Relaxed surfaces of Ba6HfMnZn2Mo2O18 (Immm)

Miller indices refer to the conventional cell with roughly a = 17.3 Å, b = 8.1 Å, c = 5.7 Å. A slab's termination, or an adsorbate's site, needn't be the most stable one. Unless it was free, the lattice is the bulk crystal's, which may come from another functional.

A (101) slab (24 Ba, 4 Hf, 4 Mn, 8 Mo, 72 O and 8 Zn atoms), relaxed in r2SCAN+U:
120
Lattice="9.9626 0 0 -3.4138 14.7676 0 0 0 26.6916" pbc="T T F"
O 5.581 14.455 6.149
O 4.571 6.598 6.63
O -1.737 14.291 6.592
Ba 8.218 3.227 6.836
Ba 3.03 14.038 6.758
O 0.745 2.05 7.186
Mo 0.248 0.273 7.296
O 4.104 8.955 7.514
O 5.791 1.857 7.59
O 2.443 5.545 7.643
O -1.159 9.372 7.638
O 7.448 5.385 7.738
O 0.919 13.014 7.721
Mo 3.351 7.206 7.76
Zn 1.492 3.872 7.897
Zn 4.438 10.697 7.974
Ba 6.77 7.857 8.152
Ba -1.375 11.908 8.198
O 1.711 8.045 8.328
O 8.389 0.904 8.406
O 3.411 12.131 8.416
Ba 3.429 0.622 8.535
Ba 5.07 4.409 8.486
O -0.202 4.303 8.601
O -2.812 14.322 8.951
Hf -0.031 8.866 9.074
O 5.949 10.694 9.253
Mn 1.626 12.559 9.349
Hf 6.688 1.474 9.359
O 2.581 3.18 9.382
Mn 8.253 5.177 9.399
O 4.084 6.93 9.369
O -0.875 6.976 9.414
O 0.871 10.746 9.359
O 2.439 14.364 9.42
O 7.433 3.383 9.478
O 6.689 5.884 10.199
O 0.053 13.236 10.19
Ba 1.45 5.85 10.333
Ba 4.916 13.289 10.335
Ba -0.056 2.238 10.383
O 4.922 2.19 10.373
O -1.674 9.632 10.355
Ba 3.2 9.657 10.432
O 5.835 8.627 11.032
Mo 6.655 10.333 11.027
O 2.492 1.129 11.112
O 4.052 4.644 11.118
O -2.561 12.115 11.067
O 2.466 12.161 11.081
Mo 3.316 2.928 11.189
O -0.861 4.792 11.172
Zn 5.126 6.621 11.203
O 7.537 1.059 11.33
O 0.909 8.478 11.28
Zn -1.593 13.916 11.27
O 5.104 11.025 11.933
O 1.747 3.585 12.018
Ba 8.227 7.26 12.031
Ba 0.002 11.179 12.036
Ba 6.702 3.776 12.156
O 3.219 7.454 12.169
Ba 1.55 14.628 12.15
O 9.826 0.013 12.255
O 4.056 2.563 12.91
O 7.394 9.98 12.858
Zn 3.141 11.891 12.921
Zn -0.157 4.418 12.986
O 5.828 6.246 13.016
Mo 1.651 8.11 12.999
O 0.913 6.395 13.07
O 2.475 9.911 13.077
O -0.914 13.646 13.108
O 4.112 13.691 13.12
Mo 8.273 0.703 13.159
O 9.095 2.41 13.161
Ba 1.766 1.385 13.756
O 6.64 1.406 13.831
O 0.045 8.849 13.818
Ba 5.023 8.801 13.802
Ba 6.599 12.513 13.85
Ba 3.516 5.19 13.853
O 8.241 5.154 13.99
O 1.499 12.571 14
O 7.497 7.654 14.711
O 4.093 0.295 14.831
O 0.888 4.116 14.817
O 5.842 4.062 14.773
Mn 6.677 5.861 14.79
O 2.387 7.857 14.805
Hf -1.721 9.563 14.828
O -0.886 11.442 14.769
Mn -0.076 13.247 14.841
O 8.973 0.34 14.936
Hf 4.998 2.172 15.114
O 4.366 11.483 15.238
O 5.169 6.737 15.586
Ba -0.104 6.629 15.702
Ba 1.539 10.417 15.653
O 6.539 10.135 15.782
O -1.858 13.674 15.774
O 3.259 2.999 15.864
Ba 8.162 3.178 16.027
Ba 2.928 13.897 15.984
Zn 0.522 0.337 16.208
Zn 3.475 7.166 16.292
Mo 1.619 3.833 16.427
O 6.127 1.667 16.55
O 2.524 5.496 16.55
O 7.482 5.653 16.451
O 0.633 12.792 16.468
O -0.825 9.182 16.598
O 0.866 2.082 16.655
Mo 4.721 10.762 16.892
O 4.221 8.986 17.001
Ba 6.711 7.81 17.352
Ba -1.477 11.767 17.43
O 0.401 4.431 17.563
O 3.293 11.514 17.597
O 5.937 11.343 18.043

A (101) slab with OH added as an adsorbate (24 Ba, 1 H, 4 Hf, 4 Mn, 8 Mo, 73 O and 8 Zn atoms, net moment 1 μB), relaxed in r2SCAN+U with the first 36 atoms held:
122
Lattice="9.9626 0 0 -3.4138 14.7676 0 0 0 26.6916" pbc="T T F"
O 5.581 14.455 6.149
O 4.571 6.598 6.63
O -1.737 14.291 6.592
Ba 8.218 3.227 6.836
Ba 3.03 14.038 6.758
O 0.745 2.05 7.186
Mo 0.248 0.273 7.296
O 4.104 8.955 7.514
O 5.791 1.857 7.59
O 2.443 5.545 7.643
O -1.159 9.372 7.638
O 7.448 5.385 7.738
O 0.919 13.014 7.721
Mo 3.351 7.206 7.76
Zn 1.492 3.872 7.897
Zn 4.438 10.697 7.974
Ba 6.77 7.857 8.152
Ba -1.375 11.908 8.198
O 1.711 8.045 8.328
O 8.389 0.904 8.406
O 3.411 12.131 8.416
Ba 3.429 0.622 8.535
Ba 5.07 4.409 8.486
O -0.202 4.303 8.601
O -2.812 14.322 8.951
Hf -0.031 8.866 9.074
O 5.949 10.694 9.253
Mn 1.626 12.559 9.349
Hf 6.688 1.474 9.359
O 2.581 3.18 9.382
Mn 8.253 5.177 9.399
O 4.084 6.93 9.369
O -0.875 6.976 9.414
O 0.871 10.746 9.359
O 2.439 14.364 9.42
O 7.433 3.383 9.478
O 6.695 5.882 10.206
O 0.05 13.239 10.192
O 4.925 2.2 10.348
Ba 1.461 5.842 10.345
Ba 4.914 13.298 10.334
Ba -0.053 2.224 10.401
O -1.67 9.624 10.355
Ba 3.203 9.664 10.417
O 5.845 8.617 11.037
Mo 6.655 10.336 11.023
O 2.495 1.137 11.11
O 4.059 4.648 11.122
O -2.556 12.106 11.067
O 2.464 12.158 11.07
Mo 3.326 2.92 11.188
Zn 5.103 6.603 11.199
O 7.532 1.054 11.312
O -0.854 4.79 11.252
O 0.924 8.483 11.266
Zn -1.606 13.938 11.299
O 5.112 11.013 11.934
O 1.757 3.592 12.016
Ba 8.249 7.281 12.015
Ba -0.002 11.189 12.028
Ba 6.707 3.732 12.137
O 9.836 0.007 12.226
O 3.24 7.457 12.155
Ba 1.547 14.629 12.151
O 4.087 2.536 12.875
O 7.404 9.977 12.859
Zn 3.134 11.898 12.906
O 5.852 6.233 13.007
Mo 1.677 8.125 12.983
Zn -0.044 4.368 13.064
O 0.93 6.418 13.065
O 2.487 9.928 13.052
O -0.919 13.644 13.123
O 4.117 13.668 13.092
Mo 8.29 0.675 13.167
O 9.088 2.396 13.154
O 6.659 1.387 13.826
Ba 1.755 1.468 13.824
Ba 5.025 8.817 13.789
O 0.066 8.853 13.809
Ba 3.411 5.13 13.903
Ba 6.61 12.517 13.86
O 1.501 12.568 13.995
O 8.267 5.146 14.061
O 5.826 4.075 14.705
Mn 6.589 5.856 14.712
O 7.477 7.649 14.685
O 4.103 0.281 14.829
O 2.437 7.898 14.78
Hf -1.703 9.551 14.809
O -0.878 11.43 14.771
Mn -0.069 13.244 14.837
O 8.998 0.295 14.899
O 0.933 4.109 14.85
Hf 4.981 2.175 15.1
O 4.373 11.461 15.259
O 5.18 6.691 15.602
Ba 1.546 10.428 15.64
O 3.229 3.007 15.679
Ba 0.024 6.614 15.694
O 6.557 10.102 15.795
O -1.86 13.636 15.793
Ba 8.25 3.048 15.965
Ba 2.914 13.915 16.012
Zn 0.611 0.325 16.269
O 7.553 5.572 16.297
Zn 3.483 7.184 16.305
O 6.119 1.667 16.535
O 2.47 5.574 16.528
O 0.644 12.785 16.468
O 0.736 2.088 16.602
Mo 1.668 3.832 16.643
O -0.825 9.152 16.591
Mo 4.73 10.741 16.905
O 4.283 8.942 17.02
Ba 6.777 7.824 17.289
Ba -1.457 11.748 17.439
O 0.241 4.504 17.454
O 3.282 11.437 17.619
O 5.943 11.366 18.032
O 2.593 3.346 18.278
H 2.046 3.489 19.057

A (101) slab with OH added as an adsorbate (24 Ba, 1 H, 4 Hf, 4 Mn, 8 Mo, 73 O and 8 Zn atoms, net moment 1 μB), relaxed in r2SCAN+U with the first 36 atoms held:
122
Lattice="9.9626 0 0 -3.4138 14.7676 0 0 0 26.6916" pbc="T T F"
O 5.581 14.455 6.149
O 4.571 6.598 6.63
O -1.737 14.291 6.592
Ba 8.218 3.227 6.836
Ba 3.03 14.038 6.758
O 0.745 2.05 7.186
Mo 0.248 0.273 7.296
O 4.104 8.955 7.514
O 5.791 1.857 7.59
O 2.443 5.545 7.643
O -1.159 9.372 7.638
O 7.448 5.385 7.738
O 0.919 13.014 7.721
Mo 3.351 7.206 7.76
Zn 1.492 3.872 7.897
Zn 4.438 10.697 7.974
Ba 6.77 7.857 8.152
Ba -1.375 11.908 8.198
O 1.711 8.045 8.328
O 8.389 0.904 8.406
O 3.411 12.131 8.416
Ba 3.429 0.622 8.535
Ba 5.07 4.409 8.486
O -0.202 4.303 8.601
O -2.812 14.322 8.951
Hf -0.031 8.866 9.074
O 5.949 10.694 9.253
Mn 1.626 12.559 9.349
Hf 6.688 1.474 9.359
O 2.581 3.18 9.382
Mn 8.253 5.177 9.399
O 4.084 6.93 9.369
O -0.875 6.976 9.414
O 0.871 10.746 9.359
O 2.439 14.364 9.42
O 7.433 3.383 9.478
O 6.694 5.887 10.201
O 0.05 13.239 10.199
Ba 1.463 5.829 10.34
Ba 4.918 13.311 10.33
Ba -0.058 2.217 10.394
O 4.916 2.2 10.357
O -1.663 9.626 10.363
Ba 3.212 9.661 10.412
Mo 6.661 10.346 11.025
O 2.492 1.135 11.12
O 4.055 4.643 11.136
O 5.857 8.624 11.051
O -2.545 12.106 11.076
O 2.464 12.144 11.063
Mo 3.322 2.91 11.198
O -0.855 4.804 11.245
Zn 5.113 6.592 11.204
O 7.526 1.06 11.273
O 0.942 8.471 11.273
Zn -1.609 13.945 11.324
O 1.748 3.593 12.03
Ba 8.256 7.277 12.01
O 5.128 11.017 11.951
Ba 0.011 11.192 12.03
Ba 6.724 3.714 12.131
O 9.855 0.003 12.2
O 3.265 7.448 12.156
Ba 1.556 14.63 12.151
O 4.068 2.528 12.889
O 7.424 9.984 12.876
Zn 3.157 11.895 12.884
O 5.877 6.227 13.012
Mo 1.703 8.115 12.98
O 4.124 13.66 13.046
O 9.091 2.413 13.119
Zn -0.025 4.349 13.057
O 0.958 6.405 13.082
O 2.517 9.916 13.054
Mo 8.297 0.667 13.163
O -0.905 13.638 13.158
O 6.643 1.383 13.795
Ba 1.695 1.451 13.838
O 0.099 8.849 13.815
Ba 5.062 8.815 13.786
Ba 3.454 5.126 13.889
Ba 6.642 12.556 13.908
O 1.544 12.561 14
O 8.3 5.132 14.073
O 5.848 4.064 14.698
Mn 6.636 5.832 14.71
O 7.519 7.636 14.691
O 8.975 0.311 14.812
O 2.47 7.885 14.784
Hf -1.672 9.542 14.8
O -0.848 11.427 14.802
O 4.113 0.273 14.883
O 0.977 4.071 14.913
Mn -0.012 13.229 14.867
Hf 5.029 2.169 15.099
O 4.441 11.477 15.301
O 5.232 6.672 15.608
Ba 1.605 10.418 15.632
O 3.268 2.997 15.722
Ba 0.046 6.61 15.684
O 6.607 10.088 15.819
O -1.714 13.658 15.874
Ba 8.355 2.974 15.983
Ba 2.98 13.907 16.013
O 7.602 5.518 16.278
Zn 3.549 7.222 16.295
O 6.172 1.658 16.529
O 0.718 12.754 16.493
O 2.548 5.607 16.568
O -0.78 9.133 16.592
Zn 1.444 0.444 16.655
Mo 1.776 3.9 16.684
O 0.838 2.072 16.772
Mo 4.79 10.734 16.937
O 4.333 8.936 17.035
Ba 6.821 7.789 17.285
O 0.304 4.489 17.472
Ba -1.387 11.643 17.459
O 3.343 11.426 17.654
O 6.01 11.33 18.073
O 2.686 3.394 18.329
H 2.092 3.394 19.085

A (101) slab with O added as an adsorbate (24 Ba, 4 Hf, 4 Mn, 8 Mo, 73 O and 8 Zn atoms, net moment 1.7 μB), relaxed in r2SCAN+U with the first 36 atoms held:
121
Lattice="9.9626 0 0 -3.4138 14.7676 0 0 0 26.6916" pbc="T T F"
O 5.581 14.455 6.149
O 4.571 6.598 6.63
O -1.737 14.291 6.592
Ba 8.218 3.227 6.836
Ba 3.03 14.038 6.758
O 0.745 2.05 7.186
Mo 0.248 0.273 7.296
O 4.104 8.955 7.514
O 5.791 1.857 7.59
O 2.443 5.545 7.643
O -1.159 9.372 7.638
O 7.448 5.385 7.738
O 0.919 13.014 7.721
Mo 3.351 7.206 7.76
Zn 1.492 3.872 7.897
Zn 4.438 10.697 7.974
Ba 6.77 7.857 8.152
Ba -1.375 11.908 8.198
O 1.711 8.045 8.328
O 8.389 0.904 8.406
O 3.411 12.131 8.416
Ba 3.429 0.622 8.535
Ba 5.07 4.409 8.486
O -0.202 4.303 8.601
O -2.812 14.322 8.951
Hf -0.031 8.866 9.074
O 5.949 10.694 9.253
Mn 1.626 12.559 9.349
Hf 6.688 1.474 9.359
O 2.581 3.18 9.382
Mn 8.253 5.177 9.399
O 4.084 6.93 9.369
O -0.875 6.976 9.414
O 0.871 10.746 9.359
O 2.439 14.364 9.42
O 7.433 3.383 9.478
O 6.658 5.895 10.171
O 0.05 13.239 10.193
Ba 1.459 5.833 10.341
Ba 4.923 13.307 10.33
Ba -0.057 2.222 10.392
O 4.912 2.199 10.36
O -1.665 9.629 10.355
Ba 3.212 9.653 10.417
O 5.853 8.624 11.046
Mo 6.663 10.343 11.031
O 2.494 1.135 11.124
O 4.05 4.645 11.135
O -2.541 12.108 11.079
O 2.455 12.147 11.054
Mo 3.317 2.915 11.206
O -0.879 4.817 11.166
Zn 5.085 6.606 11.213
O 7.533 1.055 11.263
O 0.935 8.476 11.266
Zn -1.615 13.949 11.33
O 5.12 11.022 11.942
O 1.735 3.597 12.021
Ba 8.265 7.267 12.026
Ba 0.01 11.18 12.03
Ba 6.742 3.728 12.148
Ba 1.56 14.629 12.146
O 3.257 7.448 12.151
O 6.448 14.764 12.198
O 4.062 2.543 12.901
O 7.417 9.983 12.867
Zn 3.168 11.886 12.879
O 5.859 6.231 13
Mo 1.689 8.107 12.985
O 2.51 9.92 13.047
O 4.115 13.66 13.027
O 9.098 2.407 13.1
Zn -0.065 4.375 13.052
O 0.947 6.399 13.057
Mo 8.306 0.668 13.154
O -0.901 13.644 13.165
O 6.642 1.384 13.771
Ba 5.055 8.814 13.791
O 0.084 8.852 13.803
Ba 1.679 1.47 13.857
Ba 3.469 5.138 13.915
Ba 6.638 12.551 13.907
O 8.288 5.149 13.96
O 1.533 12.547 13.992
O 5.908 4.044 14.72
O 7.536 7.633 14.695
O 8.962 0.292 14.801
Mn 6.733 5.811 14.752
O 2.438 7.888 14.771
Hf -1.682 9.542 14.814
O -0.857 11.433 14.799
O 4.144 0.257 14.866
O 0.986 4.089 14.921
Mn -0.009 13.229 14.858
Hf 5.075 2.139 15.077
O 4.435 11.495 15.276
O 5.194 6.7 15.538
Ba 1.594 10.399 15.63
O 3.291 2.977 15.664
Ba -0.051 6.577 15.68
O 6.587 10.107 15.794
O -1.723 13.671 15.891
Ba 8.297 3.1 16.019
Ba 3.013 13.887 15.989
Zn 3.527 7.207 16.284
O 7.466 5.609 16.415
O 6.2 1.636 16.517
O 0.717 12.757 16.479
O 2.48 5.639 16.579
O -0.784 9.159 16.592
Zn 1.335 0.452 16.654
O 0.742 2.091 16.65
Mo 1.709 3.922 16.716
Mo 4.777 10.745 16.917
O 4.269 8.967 16.998
Ba 6.75 7.787 17.329
Ba -1.407 11.647 17.461
O 0.302 4.492 17.608
O 3.351 11.489 17.628
O 2.92 3.172 17.845
O 6.004 11.285 18.074

A (101) slab with O added as an adsorbate (24 Ba, 4 Hf, 4 Mn, 8 Mo, 73 O and 8 Zn atoms, net moment 2 μB), relaxed in r2SCAN+U with the first 36 atoms held:
121
Lattice="9.9626 0 0 -3.4138 14.7676 0 0 0 26.6916" pbc="T T F"
O 5.581 14.455 6.149
O 4.571 6.598 6.63
O -1.737 14.291 6.592
Ba 8.218 3.227 6.836
Ba 3.03 14.038 6.758
O 0.745 2.05 7.186
Mo 0.248 0.273 7.296
O 4.104 8.955 7.514
O 5.791 1.857 7.59
O 2.443 5.545 7.643
O -1.159 9.372 7.638
O 7.448 5.385 7.738
O 0.919 13.014 7.721
Mo 3.351 7.206 7.76
Zn 1.492 3.872 7.897
Zn 4.438 10.697 7.974
Ba 6.77 7.857 8.152
Ba -1.375 11.908 8.198
O 1.711 8.045 8.328
O 8.389 0.904 8.406
O 3.411 12.131 8.416
Ba 3.429 0.622 8.535
Ba 5.07 4.409 8.486
O -0.202 4.303 8.601
O -2.812 14.322 8.951
Hf -0.031 8.866 9.074
O 5.949 10.694 9.253
Mn 1.626 12.559 9.349
Hf 6.688 1.474 9.359
O 2.581 3.18 9.382
Mn 8.253 5.177 9.399
O 4.084 6.93 9.369
O -0.875 6.976 9.414
O 0.871 10.746 9.359
O 2.439 14.364 9.42
O 7.433 3.383 9.478
O 6.694 5.887 10.202
O 0.05 13.238 10.199
Ba 1.464 5.831 10.342
Ba 4.919 13.308 10.326
Ba -0.057 2.22 10.391
O 4.917 2.199 10.364
O -1.665 9.626 10.362
Ba 3.21 9.659 10.41
Mo 6.66 10.345 11.026
O 2.493 1.135 11.119
O 4.055 4.641 11.138
O 5.857 8.623 11.054
O -2.546 12.106 11.078
O 2.463 12.145 11.061
Mo 3.32 2.91 11.201
O -0.854 4.804 11.245
Zn 5.112 6.59 11.206
O 7.533 1.058 11.268
O 0.939 8.47 11.271
Zn -1.604 13.941 11.323
O 1.748 3.592 12.031
Ba 8.257 7.278 12.011
O 5.125 11.017 11.95
Ba 0.013 11.188 12.031
Ba 6.726 3.715 12.129
Ba 1.559 14.624 12.148
O 9.859 0.001 12.198
O 3.263 7.444 12.152
O 4.063 2.529 12.898
O 7.423 9.986 12.876
Zn 3.164 11.89 12.882
O 5.874 6.223 13.014
Mo 1.704 8.113 12.979
O 2.512 9.917 13.045
O 4.122 13.66 13.037
O 9.096 2.41 13.119
Zn -0.022 4.35 13.063
O 0.956 6.405 13.081
Mo 8.306 0.662 13.154
O -0.904 13.639 13.158
Ba 1.694 1.44 13.844
O 6.646 1.388 13.779
O 0.095 8.847 13.818
Ba 5.06 8.813 13.786
Ba 3.454 5.131 13.903
Ba 6.646 12.552 13.909
O 1.541 12.549 13.996
O 8.305 5.139 14.072
O 5.863 4.058 14.701
Mn 6.636 5.832 14.711
O 7.508 7.64 14.69
O 8.968 0.302 14.807
O 2.477 7.895 14.773
Hf -1.675 9.545 14.801
O -0.857 11.432 14.805
O 4.142 0.258 14.871
O 0.984 4.077 14.923
Mn -0.006 13.229 14.865
Hf 5.072 2.141 15.076
O 4.44 11.473 15.288
O 5.224 6.66 15.611
Ba 1.602 10.413 15.633
O 3.282 2.971 15.668
Ba 0.044 6.63 15.688
O 6.6 10.088 15.815
O -1.714 13.677 15.882
Ba 8.342 2.985 15.986
Ba 2.989 13.88 16.021
O 7.612 5.526 16.278
Zn 3.54 7.216 16.302
O 6.192 1.636 16.52
O 0.719 12.749 16.49
O 2.487 5.646 16.565
O -0.786 9.137 16.592
Zn 1.392 0.457 16.66
O 0.773 2.085 16.707
Mo 1.719 3.92 16.72
Mo 4.793 10.73 16.928
O 4.333 8.933 17.029
Ba 6.817 7.786 17.288
Ba -1.387 11.658 17.461
O 0.315 4.493 17.61
O 3.345 11.426 17.64
O 2.95 3.205 17.851
O 6.009 11.333 18.063

A (101) slab (24 Ba, 4 Hf, 4 Mn, 8 Mo, 72 O and 8 Zn atoms), relaxed in r2SCAN+U with the first 36 atoms held:
120
Lattice="9.9626 0 0 -3.4138 14.7676 0 0 0 26.6916" pbc="T T F"
O 5.581 14.455 6.149
O 4.571 6.598 6.63
O -1.737 14.291 6.592
Ba 8.218 3.227 6.836
Ba 3.03 14.038 6.758
O 0.745 2.05 7.186
Mo 0.248 0.273 7.296
O 4.104 8.955 7.514
O 5.791 1.857 7.59
O 2.443 5.545 7.643
O -1.159 9.372 7.638
O 7.448 5.385 7.738
O 0.919 13.014 7.721
Mo 3.351 7.206 7.76
Zn 1.492 3.872 7.897
Zn 4.438 10.697 7.974
Ba 6.77 7.857 8.152
Ba -1.375 11.908 8.198
O 1.711 8.045 8.328
O 8.389 0.904 8.406
O 3.411 12.131 8.416
Ba 3.429 0.622 8.535
Ba 5.07 4.409 8.486
O -0.202 4.303 8.601
O -2.812 14.322 8.951
Hf -0.031 8.866 9.074
O 5.949 10.694 9.253
Mn 1.626 12.559 9.349
Hf 6.688 1.474 9.359
O 2.581 3.18 9.382
Mn 8.253 5.177 9.399
O 4.084 6.93 9.369
O -0.875 6.976 9.414
O 0.871 10.746 9.359
O 2.439 14.364 9.42
O 7.433 3.383 9.478
O 6.688 5.891 10.2
O 0.05 13.235 10.188
Ba 1.462 5.834 10.33
Ba 4.91 13.303 10.337
Ba -0.054 2.219 10.371
O 4.904 2.193 10.36
O -1.655 9.637 10.371
Ba 3.213 9.658 10.446
Mo 6.66 10.347 11.031
O 2.485 1.127 11.139
O 4.038 4.648 11.134
O 5.864 8.631 11.058
O -2.547 12.117 11.074
O 2.453 12.139 11.098
Mo 3.305 2.915 11.212
O -0.855 4.821 11.156
Zn 5.142 6.613 11.217
O 7.535 1.046 11.255
O 0.933 8.447 11.32
Zn -1.611 13.941 11.269
O 5.132 11.015 11.95
Ba 8.252 7.266 12.033
Ba 0.011 11.168 12.026
O 1.732 3.597 12.056
Ba 6.741 3.78 12.109
Ba 1.565 14.64 12.116
O 3.262 7.473 12.199
O 6.448 14.764 12.228
O 4.089 2.561 12.881
Zn -0.123 4.369 12.948
O 7.435 10.011 12.896
O 5.883 6.253 13.035
Mo 1.687 8.099 13.024
Zn 3.112 11.915 12.951
Mo 8.291 0.699 13.145
O 9.076 2.436 13.061
O 0.992 6.358 13.137
O 2.495 9.893 13.125
O -0.815 13.566 13.072
O 4.123 13.677 13.061
O 6.603 1.397 13.727
Ba 3.536 5.179 13.843
Ba 5.057 8.797 13.837
Ba 1.635 1.345 13.903
O 0.081 8.84 13.852
Ba 6.607 12.562 13.881
O 8.363 5.203 13.992
O 1.579 12.576 14.142
O 6.025 4.078 14.727
O 7.53 7.674 14.745
O 8.901 0.415 14.821
Mn 6.759 5.853 14.789
Hf -1.686 9.553 14.844
Mn -0.109 13.274 14.798
O 4.028 0.396 14.868
O 2.422 7.841 14.87
O -0.819 11.482 14.875
Hf 5.111 2.26 15
O 0.866 3.736 15.106
O 4.421 11.491 15.258
O 3.459 3.226 15.591
O 5.217 6.683 15.62
O -1.723 13.906 15.594
Ba -0.018 6.547 15.709
Ba 1.551 10.384 15.693
O 6.603 10.176 15.832
Ba 3.017 13.936 15.959
Ba 8.245 3.153 16.077
Zn 3.51 7.07 16.313
O 6.139 1.678 16.507
O 7.571 5.641 16.457
Mo 1.827 3.668 16.638
O -0.778 9.193 16.615
Zn 2.974 0.297 16.657
O 2.486 5.447 16.743
O 0.496 13.26 16.669
Mo 4.731 10.758 16.912
O 4.278 8.977 16.996
O 2.04 1.887 17.175
Ba 6.764 7.795 17.364
Ba -1.591 11.837 17.375
O 3.262 11.485 17.572
O 0.458 3.963 17.715
O 5.909 11.357 18.092

A (101) slab with O2H added as an adsorbate (24 Ba, 1 H, 4 Hf, 4 Mn, 8 Mo, 74 O and 8 Zn atoms, net moment 1 μB), relaxed in r2SCAN+U with the first 36 atoms held:
123
Lattice="9.9626 0 0 -3.4138 14.7676 0 0 0 26.6916" pbc="T T F"
O 5.581 14.455 6.149
O 4.571 6.598 6.63
O -1.737 14.291 6.592
Ba 8.218 3.227 6.836
Ba 3.03 14.038 6.758
O 0.745 2.05 7.186
Mo 0.248 0.273 7.296
O 4.104 8.955 7.514
O 5.791 1.857 7.59
O 2.443 5.545 7.643
O -1.159 9.372 7.638
O 7.448 5.385 7.738
O 0.919 13.014 7.721
Mo 3.351 7.206 7.76
Zn 1.492 3.872 7.897
Zn 4.438 10.697 7.974
Ba 6.77 7.857 8.152
Ba -1.375 11.908 8.198
O 1.711 8.045 8.328
O 8.389 0.904 8.406
O 3.411 12.131 8.416
Ba 3.429 0.622 8.535
Ba 5.07 4.409 8.486
O -0.202 4.303 8.601
O -2.812 14.322 8.951
Hf -0.031 8.866 9.074
O 5.949 10.694 9.253
Mn 1.626 12.559 9.349
Hf 6.688 1.474 9.359
O 2.581 3.18 9.382
Mn 8.253 5.177 9.399
O 4.084 6.93 9.369
O -0.875 6.976 9.414
O 0.871 10.746 9.359
O 2.439 14.364 9.42
O 7.433 3.383 9.478
O 6.689 5.882 10.199
O 0.053 13.24 10.189
O 4.915 2.188 10.348
Ba 1.444 5.857 10.34
O -1.68 9.636 10.35
Ba 4.914 13.287 10.337
Ba -0.067 2.251 10.398
Ba 3.197 9.655 10.429
O 5.828 8.631 11.028
Mo 6.652 10.334 11.03
O 2.489 1.132 11.112
O 4.055 4.634 11.117
O -2.566 12.12 11.067
O 2.464 12.162 11.078
Mo 3.316 2.924 11.169
O -0.847 4.786 11.183
Zn 5.114 6.62 11.204
O 0.893 8.488 11.271
Zn -1.589 13.919 11.274
O 7.497 1.073 11.363
O 5.093 11.031 11.93
O 1.771 3.579 12.025
Ba 8.221 7.261 12.033
Ba -0.005 11.178 12.035
Ba 6.71 3.794 12.143
Ba 1.547 14.618 12.138
O 9.805 0.021 12.242
O 3.197 7.461 12.155
O 4.115 2.527 12.894
O 7.385 9.984 12.851
Zn 3.152 11.878 12.913
Zn -0.129 4.436 13.041
O 5.806 6.255 13.007
Mo 1.637 8.12 12.994
O 0.896 6.403 13.058
O 2.462 9.915 13.07
O -0.929 13.652 13.11
O 4.099 13.693 13.129
Mo 8.286 0.697 13.174
O 9.077 2.417 13.162
Ba 1.722 1.448 13.786
Ba 5.007 8.797 13.797
O 0.029 8.858 13.808
O 6.658 1.39 13.943
Ba 3.432 5.193 13.882
Ba 6.601 12.517 13.854
O 8.216 5.163 13.974
O 1.488 12.568 13.986
O 5.819 4.065 14.743
O 7.471 7.662 14.707
O 4.091 0.293 14.81
Mn 6.642 5.872 14.773
O 2.371 7.863 14.794
Hf -1.735 9.564 14.832
O -0.898 11.446 14.767
Mn -0.089 13.249 14.828
O 9.013 0.33 14.919
Hf 4.885 2.226 14.946
O 0.906 4.109 14.862
O 4.351 11.489 15.2
O 3.198 3.006 15.577
O 5.135 6.741 15.576
Ba -0.115 6.614 15.696
Ba 1.523 10.412 15.654
O 6.519 10.146 15.767
O -1.863 13.671 15.782
Ba 8.193 3.209 15.94
Ba 2.918 13.878 15.899
Zn 0.586 0.357 16.264
Zn 3.451 7.181 16.303
O 7.434 5.644 16.425
O 0.639 12.802 16.452
Mo 1.592 3.863 16.588
O 2.48 5.534 16.598
O -0.844 9.194 16.599
O 5.97 1.741 16.674
O 0.778 2.108 16.697
Mo 4.719 10.777 16.864
O 4.202 9.007 16.989
H 5.382 1.962 17.415
Ba 6.688 7.791 17.352
Ba -1.472 11.773 17.441
O 0.196 4.53 17.452
O 3.294 11.554 17.553
O 5.929 11.362 18.017
O 2.724 3.322 18.255
O 3.768 2.579 18.386
